Relaxed structures: Cd(0001) on ZnO(10−10) (wurtzite structure)

The metal film is strained to fit the substrate, and the learned potential PET-MAD placed it. DFT then relaxed the substrate's upper half and the film's two nearest planes, with the rest of the film rigid.

The substrate's slab alone (36 O and 36 Zn atoms), relaxed in r2SCAN+rVV10:
72
Lattice="0 10.391 0 -9.6755 -5.1955 0 0 0 28.4936" pbc="T T F"
O -6.45 -3.21 5.5
O -6.45 1.986 5.5
O -3.225 1.986 5.5
O 0 1.986 5.5
O -3.225 7.181 5.5
O 0 7.181 5.5
Zn -6.453 0.167 5.771
Zn -3.228 0.166 5.771
Zn -0.003 0.166 5.771
Zn -6.453 5.362 5.771
Zn -3.228 5.362 5.771
Zn -0.003 5.362 5.771
Zn -8.062 -2.612 6.318
Zn -8.062 2.583 6.318
Zn -4.837 2.583 6.318
Zn -1.612 2.583 6.318
Zn -4.837 7.779 6.318
Zn -1.612 7.779 6.318
O -8.066 -0.645 6.381
O -4.84 -0.645 6.381
O -1.615 -0.645 6.381
O -8.066 4.55 6.381
O -4.84 4.55 6.381
O -1.615 4.55 6.381
O -8.063 -3.222 8.28
Zn -8.063 0.002 8.28
Zn -4.838 0.002 8.28
Zn -1.613 0.002 8.28
O -8.063 1.973 8.28
O -4.838 1.973 8.28
O -1.613 1.973 8.28
Zn -8.063 5.197 8.28
Zn -4.838 5.197 8.28
Zn -1.613 5.197 8.28
O -4.838 7.169 8.28
O -1.613 7.169 8.28
Zn -6.452 -2.578 9.129
Zn -6.452 2.618 9.129
Zn -3.226 2.618 9.129
Zn -0.001 2.618 9.129
Zn -3.226 7.813 9.129
Zn -0.001 7.813 9.129
O -6.451 -0.613 9.18
O -3.226 -0.613 9.18
O -6.451 4.583 9.18
O -3.226 4.583 9.18
O -0.001 4.583 9.18
O -0.001 9.779 9.18
O -6.45 -3.209 11.044
O -6.45 1.987 11.044
O -3.225 1.987 11.044
O 0 1.987 11.044
O -3.225 7.182 11.044
O 0 7.182 11.044
Zn -6.451 0.02 11.136
Zn -3.226 0.02 11.136
Zn -0.001 0.02 11.136
Zn -6.451 5.216 11.136
Zn -3.226 5.216 11.136
Zn -0.001 5.216 11.136
Zn -8.063 -2.398 11.659
Zn -4.838 -2.398 11.659
Zn -8.063 2.797 11.659
Zn -4.838 2.797 11.659
Zn -1.613 2.797 11.659
Zn -1.613 7.993 11.659
O -8.064 -0.579 11.955
O -4.839 -0.579 11.955
O -1.613 -0.579 11.955
O -8.064 4.617 11.955
O -4.839 4.617 11.955
O -1.613 4.617 11.955

The strained film alone (52 Cd atoms), relaxed in r2SCAN+rVV10:
52
Lattice="0 10.391 0 -9.6755 -5.1955 0 0 0 28.4936" pbc="T T F"
Cd -6.522 -3.036 14.255
Cd -9.499 -2.237 14.254
Cd -4.289 -1.038 14.254
Cd -7.266 -0.239 14.254
Cd -2.056 0.96 14.254
Cd -5.033 1.759 14.255
Cd -8.01 2.559 14.254
Cd -2.8 3.758 14.255
Cd -5.778 4.557 14.254
Cd -8.755 5.356 14.254
Cd -0.568 5.756 14.255
Cd -3.545 6.555 14.255
Cd -1.312 8.554 14.254
Cd -7.638 -1.825 17.037
Cd -2.428 -0.626 17.037
Cd -5.405 0.173 17.037
Cd -8.382 0.973 17.037
Cd -0.195 1.372 17.037
Cd -3.172 2.172 17.037
Cd -6.149 2.971 17.037
Cd -9.126 3.77 17.037
Cd -0.939 4.17 17.038
Cd -3.916 4.969 17.037
Cd -6.893 5.768 17.037
Cd -1.683 6.967 17.037
Cd -4.66 7.767 17.037
Cd -6.479 -3.036 19.745
Cd -9.457 -2.237 19.745
Cd -4.247 -1.038 19.745
Cd -7.224 -0.238 19.745
Cd -2.014 0.961 19.745
Cd -4.991 1.76 19.745
Cd -7.968 2.559 19.745
Cd -2.758 3.758 19.745
Cd -5.735 4.558 19.745
Cd -8.712 5.357 19.745
Cd -0.525 5.757 19.745
Cd -3.502 6.556 19.745
Cd -1.269 8.554 19.745
Cd -7.72 -1.837 22.53
Cd -2.51 -0.638 22.53
Cd -5.487 0.161 22.53
Cd -8.464 0.961 22.53
Cd -0.277 1.36 22.53
Cd -3.254 2.16 22.53
Cd -6.231 2.959 22.53
Cd -9.208 3.758 22.53
Cd -1.021 4.158 22.53
Cd -3.998 4.957 22.53
Cd -6.976 5.757 22.53
Cd -1.766 6.955 22.53
Cd -4.743 7.755 22.53
